Relaxed structures from a DFT study of one Ni atom on free-standing pristine monolayer 1H-WSe2, at 2% biaxial tension

They can include metastable forms and reference structures, such as a clean host or a free molecule. Learned potentials proposed many of the starting structures, and made any amorphous part.

A slab (NiSe54W27, net moment 2 μB), relaxed in r2SCAN+rVV10:
82
Lattice="15.1432 8.743 0 -15.1432 8.743 0 0 0 17" pbc="T T F"
Se 1.681 0.971 6.407
Se -3.367 3.881 6.399
Se -0.001 3.881 6.399
Se 3.365 3.882 6.393
Se 6.733 3.888 6.392
Se -11.783 6.803 6.4
Se -8.414 6.799 6.387
Se -5.048 6.801 6.387
Se -1.684 6.796 6.392
Se 1.681 6.801 6.387
Se 5.047 6.799 6.387
Se 8.416 6.803 6.4
Se 11.789 6.807 6.443
Se -10.099 9.717 6.393
Se -6.733 9.715 6.387
Se -3.363 9.715 6.393
Se -0.004 9.715 6.393
Se 3.365 9.715 6.387
Se 6.732 9.717 6.394
Se 10.095 9.714 6.407
Se 13.459 9.701 6.443
Se -5.044 12.631 6.399
Se -1.684 12.63 6.407
Se 1.677 12.63 6.399
Se 5.043 12.631 6.392
Se 8.411 12.626 6.394
Se -0.013 15.55 6.443
W 3.366 1.944 8.045
W -8.415 4.858 8.033
W -5.053 4.863 8.034
W -1.684 4.857 8.041
W 1.685 4.863 8.034
W 5.048 4.858 8.033
W 8.412 4.857 8.041
W -10.09 7.772 8.034
W -6.732 7.772 8.029
W -3.367 7.77 8.033
W -0.001 7.77 8.033
W 3.364 7.771 8.03
W 6.722 7.772 8.034
W -8.413 10.686 8.033
W -5.052 10.68 8.034
W -1.684 10.683 8.044
W 1.685 10.68 8.034
W 5.045 10.686 8.033
W 8.409 10.687 8.045
W 3.364 13.6 8.041
W 0.019 1.951 8.057
W -13.445 7.785 8.057
W 10.078 7.785 8.057
W 13.46 7.771 8.085
W 11.757 10.694 8.057
W -3.363 13.579 8.057
W -0.004 13.579 8.057
Se 1.694 0.979 9.702
Se -6.735 3.893 9.679
Se -3.377 3.906 9.686
Se 0.01 3.906 9.686
Se 3.368 3.892 9.679
Se 6.727 3.884 9.678
Se -11.756 6.8 9.686
Se -8.409 6.8 9.676
Se -5.051 6.805 9.676
Se -1.684 6.803 9.677
Se 1.684 6.804 9.675
Se 5.042 6.8 9.676
Se 8.389 6.8 9.686
Se -10.089 9.715 9.679
Se -6.734 9.71 9.675
Se -3.37 9.708 9.679
Se 0.003 9.708 9.679
Se 3.367 9.71 9.676
Se 6.722 9.715 9.679
Se 10.082 9.722 9.702
Se -5.061 12.609 9.685
Se -1.684 12.614 9.702
Se 1.693 12.609 9.686
Se 5.049 12.627 9.678
Se -1.684 1.081 9.758
Se 11.683 6.745 9.758
Se 0.094 15.488 9.758
Ni 13.46 7.77 10.613

A slab (NiSe54W27), relaxed in r2SCAN+rVV10:
82
Lattice="15.1432 8.743 0 -15.1432 8.743 0 0 0 17" pbc="T T F"
Se 1.673 0.966 6.443
Se -3.384 3.876 6.394
Se -0.021 3.873 6.407
Se 3.344 3.86 6.442
Se 6.708 3.873 6.407
Se -8.439 6.79 6.399
Se -5.073 6.79 6.392
Se -1.705 6.785 6.393
Se 1.66 6.784 6.399
Se 5.027 6.783 6.399
Se 8.392 6.785 6.393
Se 11.76 6.79 6.392
Se -10.129 9.709 6.442
Se -6.756 9.705 6.399
Se -3.387 9.702 6.387
Se -0.021 9.703 6.387
Se 3.344 9.698 6.392
Se 6.708 9.703 6.387
Se 10.074 9.702 6.387
Se 13.443 9.705 6.4
Se -5.072 12.619 6.393
Se -1.705 12.617 6.387
Se 1.664 12.618 6.393
Se 5.023 12.618 6.393
Se 8.392 12.617 6.387
Se -0.017 15.533 6.399
Se 3.343 15.532 6.407
W -5.071 4.845 8.033
W -1.707 4.847 8.045
W 8.394 4.847 8.044
W -6.752 7.759 8.041
W -3.388 7.761 8.033
W -0.025 7.766 8.034
W 3.343 7.76 8.04
W 6.712 7.765 8.034
W 10.075 7.76 8.032
W 13.439 7.759 8.041
W -5.063 10.674 8.034
W -1.704 10.674 8.029
W 1.661 10.673 8.033
W 5.027 10.673 8.032
W 8.391 10.674 8.029
W 11.75 10.674 8.034
W -3.386 13.588 8.033
W -0.025 13.582 8.034
W 3.344 13.586 8.044
W 6.712 13.582 8.034
W -0.038 1.944 8.057
W 3.344 1.931 8.085
W 1.641 4.854 8.057
W 5.046 4.854 8.057
W -10.12 7.738 8.057
W -8.418 10.687 8.057
W 1.664 16.481 8.057
Se -3.394 3.874 9.679
Se -0.034 3.881 9.702
Se 6.721 3.881 9.701
Se -8.423 6.769 9.686
Se -5.067 6.787 9.678
Se -1.708 6.795 9.679
Se 1.65 6.808 9.685
Se 5.037 6.808 9.685
Se 8.395 6.794 9.679
Se 11.754 6.786 9.677
Se -6.729 9.702 9.686
Se -3.382 9.703 9.676
Se -0.024 9.707 9.675
Se 3.344 9.706 9.677
Se 6.711 9.707 9.675
Se 10.069 9.702 9.675
Se 13.416 9.702 9.685
Se -5.062 12.617 9.679
Se -1.707 12.613 9.675
Se 1.657 12.61 9.679
Se 5.03 12.61 9.679
Se 8.394 12.612 9.676
Se -0.034 15.512 9.685
Se 3.344 15.517 9.702
Se 1.566 0.905 9.758
Se 3.344 3.983 9.758
Se -10.023 9.648 9.757
Ni 3.343 1.932 10.613

A slab (NiSe54W27, net moment 2 μB), relaxed in r2SCAN+rVV10:
82
Lattice="15.1432 8.743 0 -15.1432 8.743 0 0 0 17" pbc="T T F"
Se -6.721 3.88 6.762
Se -3.356 3.879 6.793
Se -0.001 3.935 6.764
Se 3.354 3.879 6.792
Se 6.719 3.88 6.761
Se -11.737 6.775 6.764
Se -8.405 6.796 6.768
Se -5.043 6.799 6.751
Se -1.685 6.81 6.768
Se 1.682 6.81 6.768
Se 5.041 6.799 6.75
Se 8.403 6.796 6.767
Se 11.734 6.775 6.764
Se -10.107 9.709 6.792
Se -6.735 9.71 6.75
Se -3.368 9.719 6.751
Se -0.001 9.726 6.762
Se 3.365 9.72 6.751
Se 6.733 9.71 6.75
Se 10.105 9.709 6.793
Se -5.057 12.623 6.768
Se -1.683 12.641 6.793
Se 1.68 12.641 6.793
Se 5.055 12.623 6.768
Se -1.668 0.962 6.954
Se 1.666 0.962 6.953
Se -0.001 15.561 6.954
W -8.398 4.848 8.406
W 8.396 4.848 8.405
W -5.048 4.87 8.409
W -1.675 4.888 8.435
W 1.672 4.888 8.434
W 5.046 4.87 8.408
W -10.074 7.748 8.434
W 10.072 7.748 8.435
W -6.717 7.772 8.398
W -3.374 7.784 8.398
W -0.001 7.79 8.405
W 3.372 7.784 8.398
W 6.715 7.772 8.398
W -8.403 10.678 8.408
W -5.056 10.673 8.398
W -1.696 10.68 8.409
W 1.693 10.68 8.409
W 5.054 10.673 8.398
W 8.401 10.678 8.409
W -3.398 13.593 8.434
W 3.396 13.593 8.435
W -3.413 1.97 8.464
W 3.411 1.97 8.464
W -0.002 13.546 8.464
W -0.001 2.16 8.553
W -13.274 7.663 8.554
W 13.271 7.663 8.553
Ni -0.002 0 9.42
Se -6.726 3.883 10.05
Se 6.724 3.883 10.049
Se -5.045 6.811 10.048
Se 5.043 6.811 10.047
Se -6.724 9.705 10.047
Se -3.378 9.712 10.048
Se -0.001 9.72 10.05
Se 3.376 9.712 10.047
Se 6.721 9.705 10.048
Se -3.386 3.934 10.075
Se 3.384 3.934 10.075
Se -8.37 6.786 10.053
Se -1.694 6.845 10.053
Se 1.692 6.845 10.053
Se 8.367 6.786 10.053
Se -10.045 9.708 10.075
Se 10.043 9.708 10.075
Se -5.083 12.597 10.053
Se -1.715 12.587 10.075
Se 1.713 12.587 10.075
Se 5.08 12.597 10.053
Se -1.846 1.065 10.25
Se 1.844 1.065 10.249
Se -0.001 4.049 10.161
Se -11.638 6.719 10.161
Se 11.636 6.718 10.161
Se -0.001 15.356 10.249

A slab (NiSe54W27), relaxed in r2SCAN+rVV10:
82
Lattice="15.1432 8.743 0 -15.1432 8.743 0 0 0 17" pbc="T T F"
Se -0.046 3.976 6.828
Se 3.322 4.048 6.77
Se -8.195 6.662 6.758
Se -1.689 6.843 6.845
Se 8.345 6.752 6.848
Se 11.648 6.752 6.824
Se 6.732 9.675 6.848
Se -1.76 12.616 6.846
Se 5.14 12.553 6.84
Se 3.573 15.41 6.831
Se 1.617 1.098 6.855
Se -3.359 3.884 6.858
Se -4.991 6.782 6.854
Se 5.019 6.821 6.855
Se 1.645 6.864 6.858
Se -10.219 9.607 6.929
Se -6.775 9.684 6.858
Se -3.398 9.721 6.852
Se 3.35 9.732 6.855
Se 10.072 9.664 6.855
Se 13.383 9.722 6.868
Se -0.022 9.76 6.855
Se -8.482 12.579 6.861
Se -5.118 12.596 6.862
Se 8.479 12.551 6.85
Se 1.673 12.671 6.879
Se -0.142 15.511 6.884
W -0.11 2.098 8.501
W 3.279 2.284 8.5
W -5.02 4.835 8.5
W 8.335 4.821 8.501
W -1.693 4.914 8.5
W 1.646 4.92 8.5
W 4.996 4.879 8.5
W -9.739 7.468 8.5
W -6.676 7.723 8.5
W 10.014 7.713 8.501
W 13.25 7.723 8.502
W -3.352 7.787 8.5
W -0.032 7.825 8.5
W 3.341 7.802 8.5
W 6.704 7.752 8.5
W -12.107 8.461 8.5
W -8.468 10.634 8.5
W 5.07 10.647 8.5
W 8.416 10.627 8.501
W -5.097 10.655 8.5
W -1.728 10.696 8.5
W 1.672 10.713 8.5
W 11.733 10.678 8.501
W 3.487 13.487 8.5
W 6.834 13.532 8.5
W -3.443 13.585 8.501
W -0.095 13.557 8.501
Ni 0.615 17.051 8.502
Se 1.618 1.099 10.147
Se -3.359 3.885 10.143
Se -4.991 6.782 10.146
Se 5.018 6.821 10.145
Se 1.645 6.864 10.142
Se -10.219 9.607 10.071
Se -6.775 9.684 10.142
Se -3.398 9.72 10.148
Se 3.35 9.732 10.145
Se 10.072 9.664 10.147
Se 13.383 9.723 10.135
Se -0.021 9.76 10.145
Se -8.482 12.578 10.14
Se -5.118 12.596 10.139
Se 1.674 12.671 10.122
Se -0.143 15.511 10.119
Se -0.046 3.977 10.174
Se 3.322 4.048 10.23
Se -8.196 6.662 10.242
Se -1.688 6.843 10.155
Se 8.345 6.752 10.154
Se 11.647 6.752 10.179
Se 6.732 9.675 10.153
Se -1.76 12.616 10.156
Se 5.14 12.553 10.16
Se 8.479 12.551 10.151
Se 3.573 15.41 10.169
